Relaxed structures from a DFT study of Ni(CH2CHCH2)(CH2CHCH) adsorbed on Al/Ni-terminated NiAl(110)

They can include metastable forms and reference structures, such as a clean host or a free molecule. Learned potentials proposed many of the starting structures, and made any amorphous part.

A slab (Al32C6H9Ni33), relaxed in rev-vdW-DF2 with the first 32 atoms held:
80
Lattice="9.9787 0 0 -3.3262 9.408 0 0 0 22.5" pbc="T T F"
Ni 0 0 6
Al 2.495 0 6
Ni 4.989 0 6
Al 7.484 0 6
Al -0.832 2.352 6
Ni 1.663 2.352 6
Al 4.158 2.352 6
Ni 6.652 2.352 6
Ni -1.663 4.704 6
Al 0.832 4.704 6
Ni 3.326 4.704 6
Al 5.821 4.704 6
Al -2.495 7.056 6
Ni 0 7.056 6
Al 2.495 7.056 6
Ni 4.989 7.056 6
Al 0.832 1.176 8.037
Ni 3.326 1.176 8.037
Al 5.821 1.176 8.037
Ni 8.316 1.176 8.037
Ni 0 3.528 8.037
Al 2.495 3.528 8.037
Ni 4.989 3.528 8.037
Al 7.484 3.528 8.037
Al -0.832 5.88 8.037
Ni 1.663 5.88 8.037
Al 4.158 5.88 8.037
Ni 6.653 5.88 8.037
Ni -1.663 8.232 8.037
Al 0.832 8.232 8.037
Ni 3.326 8.232 8.037
Al 5.821 8.232 8.037
Ni 9.959 0.043 10.037
Al 4.155 2.339 10.049
Ni 1.645 2.354 10.014
Ni -1.655 4.732 10.033
Al 0.848 4.716 10.041
Al 2.498 7.022 10.036
Ni 4.986 7.038 10.048
Ni 0.008 7.063 10.018
Al -0.848 9.401 10.021
Ni 1.657 9.371 10.034
Al 7.486 0.015 10.1
Ni 6.644 2.354 10.116
Al 9.129 2.364 10.069
Ni 3.365 4.681 10.073
Al 5.826 4.704 10.1
Al -2.499 7.073 10.062
Ni 3.269 1.122 11.938
Ni 0.017 3.587 11.958
Ni 1.691 5.871 11.996
Ni 3.296 8.121 11.958
Ni -1.655 8.283 11.971
Al 5.786 1.079 12.113
Al 0.829 1.2 12.149
Ni 8.323 1.286 12.138
Ni 4.944 3.391 12.077
Al 2.461 3.513 12.122
Al 7.501 3.637 12.102
Al -0.8 5.923 12.146
Ni 6.68 5.98 12.056
Al 5.8 8.284 12.076
Al 4.201 5.819 12.217
Al 0.817 8.204 12.181
C 5.44 2.61 13.946
Ni 5.951 4.486 13.976
C 7.835 1.729 14.127
C 6.395 1.581 14.229
H 4.457 2.357 14.372
H 8.23 2.703 14.445
H 7.07 7.105 14.495
H 8.407 0.915 14.588
H 6.031 0.647 14.685
C 6.36 6.359 14.85
H 5.348 6.736 15.035
C 6.839 5.257 15.598
H 7.919 5.079 15.653
C 5.945 4.252 16.008
H 4.9 4.499 16.223
H 6.32 3.337 16.466

A slab (Al32C6H9Ni33), relaxed in rev-vdW-DF2 with the first 32 atoms held:
80
Lattice="9.9787 0 0 -3.3262 9.408 0 0 0 22.5" pbc="T T F"
Ni 0 0 6
Al 2.495 0 6
Ni 4.989 0 6
Al 7.484 0 6
Al -0.832 2.352 6
Ni 1.663 2.352 6
Al 4.158 2.352 6
Ni 6.652 2.352 6
Ni -1.663 4.704 6
Al 0.832 4.704 6
Ni 3.326 4.704 6
Al 5.821 4.704 6
Al -2.495 7.056 6
Ni 0 7.056 6
Al 2.495 7.056 6
Ni 4.989 7.056 6
Al 0.832 1.176 8.037
Ni 3.326 1.176 8.037
Al 5.821 1.176 8.037
Ni 8.316 1.176 8.037
Ni 0 3.528 8.037
Al 2.495 3.528 8.037
Ni 4.989 3.528 8.037
Al 7.484 3.528 8.037
Al -0.832 5.88 8.037
Ni 1.663 5.88 8.037
Al 4.158 5.88 8.037
Ni 6.653 5.88 8.037
Ni -1.663 8.232 8.037
Al 0.832 8.232 8.037
Ni 3.326 8.232 8.037
Al 5.821 8.232 8.037
Al 2.494 0.005 10.042
Ni 5.002 0.018 10.046
Ni 6.653 2.336 10.02
Al 4.154 2.368 10.043
Al 5.824 4.686 10.047
Al -2.484 7.038 10.032
Ni 6.653 9.392 10.017
Al -0.819 2.351 10.078
Ni 1.673 2.362 10.059
Ni -1.656 4.688 10.052
Al 0.818 4.686 10.097
Ni 3.28 4.722 10.067
Ni 0.016 7.03 10.054
Al 2.527 7.102 10.057
Ni 4.997 7.064 10.055
Al 4.15 9.381 10.096
Ni 3.34 1.209 11.975
Ni 8.332 1.158 11.971
Ni 4.978 3.497 11.995
Ni 6.692 5.856 11.974
Ni 1.749 5.981 11.982
Ni -1.655 8.189 11.952
Al 0.855 1.124 12.122
Al 5.828 1.183 12.127
Ni -0.017 3.464 12.1
Al 7.462 3.494 12.149
Al 4.26 5.823 12.065
Al 5.894 8.216 12.122
Al 0.772 8.281 12.056
Al 2.474 3.552 12.215
Al -0.829 5.833 12.171
Ni 3.408 8.209 12.277
C 1.634 6.762 13.79
Ni 0.893 4.991 13.988
C 2.984 7.215 14.127
H 0.889 7.529 14.124
H 3.73 6.444 14.378
C 3.331 8.567 14.351
H -0.532 2.538 14.566
H 2.539 9.28 14.599
H 4.308 8.806 14.776
C 0.261 3.206 14.904
H 1.224 2.718 15.087
C -0.078 4.379 15.618
H -1.127 4.691 15.661
C 0.933 5.289 15.992
H 1.94 4.927 16.23
H 0.667 6.254 16.426

A slab (Al32C6H9Ni33), relaxed in rev-vdW-DF2 with the first 32 atoms held:
80
Lattice="9.9787 0 0 -3.3262 9.408 0 0 0 22.5" pbc="T T F"
Ni 0 0 6
Al 2.495 0 6
Ni 4.989 0 6
Al 7.484 0 6
Al -0.832 2.352 6
Ni 1.663 2.352 6
Al 4.158 2.352 6
Ni 6.652 2.352 6
Ni -1.663 4.704 6
Al 0.832 4.704 6
Ni 3.326 4.704 6
Al 5.821 4.704 6
Al -2.495 7.056 6
Ni 0 7.056 6
Al 2.495 7.056 6
Ni 4.989 7.056 6
Al 0.832 1.176 8.037
Ni 3.326 1.176 8.037
Al 5.821 1.176 8.037
Ni 8.316 1.176 8.037
Ni 0 3.528 8.037
Al 2.495 3.528 8.037
Ni 4.989 3.528 8.037
Al 7.484 3.528 8.037
Al -0.832 5.88 8.037
Ni 1.663 5.88 8.037
Al 4.158 5.88 8.037
Ni 6.653 5.88 8.037
Ni -1.663 8.232 8.037
Al 0.832 8.232 8.037
Ni 3.326 8.232 8.037
Al 5.821 8.232 8.037
Ni 4.996 0.026 10.005
Ni 6.647 2.334 10.02
Al 9.146 2.345 10.04
Ni 1.665 2.36 10.022
Al 4.158 2.366 10.037
Al 0.817 4.7 10.031
Al 2.501 7.061 10.049
Al 4.168 9.4 10.033
Al 2.495 0.006 10.071
Ni 3.326 4.717 10.062
Al 5.814 4.699 10.081
Ni 8.28 4.715 10.072
Ni 5.004 7.026 10.061
Al -2.488 7.07 10.105
Ni -0.029 7.081 10.077
Ni -3.311 9.383 10.086
Ni 1.642 5.857 11.938
Ni 3.378 1.223 11.957
Ni 8.321 1.15 11.967
Ni -0.001 3.514 11.969
Ni 4.971 3.474 11.986
Ni 3.338 8.263 11.953
Al 0.833 1.206 12.117
Al 7.485 3.461 12.118
Al -0.8 5.84 12.113
Ni 6.703 5.836 12.078
Al 0.909 8.248 12.084
Al 5.764 8.207 12.145
Al 5.836 1.168 12.185
Al 2.481 3.518 12.168
Al 4.13 5.856 12.227
Ni -1.57 8.328 12.16
C 7.485 6.256 13.923
Ni 5.591 6.439 14.085
C -1.566 7.373 14.094
C -1.932 8.753 14.14
H -2.968 8.993 14.41
H 7.848 5.364 14.468
H 2.723 6.377 14.509
H -0.567 7.134 14.49
H 2.131 0.035 14.561
C 3.702 6.102 14.909
H 3.795 5.051 15.206
H 4.162 8.139 15.508
C 4.465 7.089 15.588
C 5.739 6.768 16.095
H 5.951 5.755 16.453
H 6.389 7.552 16.485

A slab (Al32C6H9Ni33), relaxed in rev-vdW-DF2 with the first 32 atoms held:
80
Lattice="9.9787 0 0 -3.3262 9.408 0 0 0 22.5" pbc="T T F"
Ni 0 0 6
Al 2.495 0 6
Ni 4.989 0 6
Al 7.484 0 6
Al -0.832 2.352 6
Ni 1.663 2.352 6
Al 4.158 2.352 6
Ni 6.652 2.352 6
Ni -1.663 4.704 6
Al 0.832 4.704 6
Ni 3.326 4.704 6
Al 5.821 4.704 6
Al -2.495 7.056 6
Ni 0 7.056 6
Al 2.495 7.056 6
Ni 4.989 7.056 6
Al 0.832 1.176 8.037
Ni 3.326 1.176 8.037
Al 5.821 1.176 8.037
Ni 8.316 1.176 8.037
Ni 0 3.528 8.037
Al 2.495 3.528 8.037
Ni 4.989 3.528 8.037
Al 7.484 3.528 8.037
Al -0.832 5.88 8.037
Ni 1.663 5.88 8.037
Al 4.158 5.88 8.037
Ni 6.653 5.88 8.037
Ni -1.663 8.232 8.037
Al 0.832 8.232 8.037
Ni 3.326 8.232 8.037
Al 5.821 8.232 8.037
Al -0.804 2.349 10.041
Al 4.184 2.372 10.016
Ni 6.673 2.367 10.035
Al 0.822 4.675 10.026
Ni 3.318 4.728 10.001
Al 5.824 4.729 10.014
Ni 8.313 4.697 10.011
Al 7.455 7.047 10.031
Ni 0.011 0.014 10.073
Ni 4.969 0.002 10.08
Al 7.459 0.001 10.098
Ni 1.7 2.309 10.106
Ni -0.007 7.043 10.053
Al 2.467 7.074 10.05
Ni 4.927 7.078 10.055
Al -0.835 9.402 10.143
Ni 5.029 3.624 11.918
Ni 1.611 5.824 11.926
Ni 8.389 1.222 11.969
Ni 3.467 1.376 12.033
Ni 0.013 3.494 11.973
Ni 6.621 5.855 11.969
Ni -1.781 8.066 12.018
Al 2.491 3.591 12.112
Al 4.144 5.867 12.124
Ni 3.202 8.186 12.084
Al 5.761 8.228 12.116
Al 5.91 1.242 12.166
Al 7.509 3.539 12.176
Al -0.857 5.813 12.161
Al 0.718 8.196 12.175
Al 0.92 1.142 12.36
Ni 2.641 0.068 13.835
C 4.453 1.213 13.767
C 2.069 8.217 13.9
H 3.164 8.349 14.105
H 4.361 2.093 14.415
H 1.789 7.272 14.391
C 1.295 9.379 14.454
H -0.052 0.665 14.573
C 0.953 1.039 14.818
H -2.303 7.686 14.842
H 0.96 2.106 15.062
C -1.462 8.203 15.309
C 1.793 0.172 15.599
H 1.267 9.403 15.555
H -0.767 7.567 15.862
H 2.471 0.613 16.338

A slab (Al32C6H9Ni33), relaxed in rev-vdW-DF2 with the first 32 atoms held:
80
Lattice="9.9787 0 0 -3.3262 9.408 0 0 0 22.5" pbc="T T F"
Ni 0 0 6
Al 2.495 0 6
Ni 4.989 0 6
Al 7.484 0 6
Al -0.832 2.352 6
Ni 1.663 2.352 6
Al 4.158 2.352 6
Ni 6.652 2.352 6
Ni -1.663 4.704 6
Al 0.832 4.704 6
Ni 3.326 4.704 6
Al 5.821 4.704 6
Al -2.495 7.056 6
Ni 0 7.056 6
Al 2.495 7.056 6
Ni 4.989 7.056 6
Al 0.832 1.176 8.037
Ni 3.326 1.176 8.037
Al 5.821 1.176 8.037
Ni 8.316 1.176 8.037
Ni 0 3.528 8.037
Al 2.495 3.528 8.037
Ni 4.989 3.528 8.037
Al 7.484 3.528 8.037
Al -0.832 5.88 8.037
Ni 1.663 5.88 8.037
Al 4.158 5.88 8.037
Ni 6.653 5.88 8.037
Ni -1.663 8.232 8.037
Al 0.832 8.232 8.037
Ni 3.326 8.232 8.037
Al 5.821 8.232 8.037
Ni 0.022 0.012 10.008
Al 2.508 0.005 10.042
Al 7.488 0.008 10.049
Ni 1.65 2.34 10.018
Al 9.137 2.357 10.033
Al 0.824 4.699 10.039
Al 2.494 7.043 10.031
Ni 0.003 7.058 10.021
Ni 5.003 0.008 10.066
Al 4.156 2.345 10.081
Ni 6.617 2.355 10.06
Ni 3.346 4.677 10.068
Al 5.833 4.718 10.098
Ni 8.289 4.708 10.079
Ni 5.021 7.039 10.077
Al -2.492 7.055 10.078
Ni 3.313 8.206 11.937
Ni 3.292 1.148 11.993
Ni 8.344 1.194 11.954
Ni -0.029 3.522 11.967
Ni 1.646 5.872 11.965
Ni -1.638 8.293 11.961
Al 2.432 3.506 12.113
Al 7.474 3.463 12.135
Ni 4.943 3.572 12.061
Al -0.809 5.889 12.118
Al 4.103 5.898 12.111
Al 5.811 8.303 12.09
Al 5.82 1.143 12.247
Al 0.824 1.187 12.182
Ni 6.701 5.979 12.171
Al 0.825 8.215 12.161
C 4.993 4.446 13.916
Ni 5.686 2.681 14.123
C 5.781 5.663 14.107
C 7.205 5.736 14.154
H 4.011 4.541 14.418
H 7.754 4.822 14.408
H 5.248 6.541 14.503
H -2.341 6.643 14.587
H 2.612 9.254 14.668
H 7.446 0.883 14.793
C 6.356 0.834 14.877
C 5.692 1.669 15.818
H 7.254 3.166 16.03
H 4.679 1.401 16.139
C 6.182 2.958 16.094
H 5.601 3.645 16.71
